Computed properties of Ni7In3 (C2/m)

The starting structure is a guess, made by putting other elements into a structure that a learned potential had relaxed, and scaling its cell.

How was it computed?
r2SCAN: meta-GGA DFT (our DFT code), gave the structure
HSE06: hybrid DFT (our DFT code), at the r2SCAN geometry
PBEsol: plane-wave DFT (our DFT code), relaxed for itself

Computing times, on virtual CPUs of a shared AMD EPYC server
Method | k-points | One run
r2SCAN (our DFT code) | 9×9×7 | 73 s on 2 CPUs
r2SCAN (VASP) | 9×9×7 | not given
PBEsol (our DFT code) | 9×9×7 | 1.7 min on 1 CPU
OFR2 (VASP) | 9×9×7 | not given
r2SCAN+rVV10 (our DFT code) | 9×9×7 | 45 s on 2 CPUs
HSE06 (our DFT code) | 9×9×7 | 52 s on 16 CPUs
PBEsol+DMFT (w2dynamics) | 10×8×10 | not given
One run is the wall time to compute the 10-atom cell from scratch, at fixed geometry with those k-points, plus any analysis of its bands, orbitals and charges, which differs between methods. DMFT's k-points and times are for primitive cells, which can have fewer atoms, and one run covers its bands and all the iterations of its loop.

The properties listed below are for a state with no moment on Ni. HSE06 tends to make a metal's bands too wide and its moments too large, so a GGA is often nearer to measurement. The density of states is a broadened average over interpolated bands, and can be 20% or more from the value at the Fermi level itself.

Where are the atoms?
The crystal is monoclinic (C2/m). Its primitive cell in extended XYZ format, in Å:
10
Lattice="6.7631 -1.9107 -0.0549 6.7631 1.9107 -0.0549 -1.3972 0 5.0869" pbc="T T T"
Ni 0 0 0
Ni 1.858 0 3.064
Ni 10.271 0 1.913
Ni 5.19 0 0.902
Ni 6.939 0 4.075
Ni 4.459 0 3.44
Ni 7.67 0 1.537
In -0.699 0 2.543
In 2.456 0 0.604
In 9.673 0 4.373

What does the calculation predict?
Property | Method and value
Formation energy (eV/atom) | r2SCAN gives −0.035, PBEsol gives −0.074
Volume per atom (Å³) | r2SCAN gives 13.12, PBEsol gives 12.97
Bulk modulus (GPa) | PBEsol gives 168
Density of states at E_F (states/eV per atom) | r2SCAN gives 0.76, HSE06 gives 0.32, PBEsol gives 0.76
Shear modulus (GPa) | PBEsol gives 63
Debye temperature from elasticity (K) | PBEsol gives 363

It has no band gap in r2SCAN, and the states at the Fermi level are mainly Ni d. It has none in HSE06 either. Dynamical mean-field theory (PBEsol+DMFT in w2dynamics; U = 8.5 eV and J = 0.93 eV on Ni d) describes the paramagnet at 600 K. Such results depend on U and J. The paramagnet is a Fermi liquid. It has a mass enhancement of 1.7 and no large unscreened d moment.

What is known of its stability?
At 0 K, PBEsol finds no imaginary vibration at the zone centre.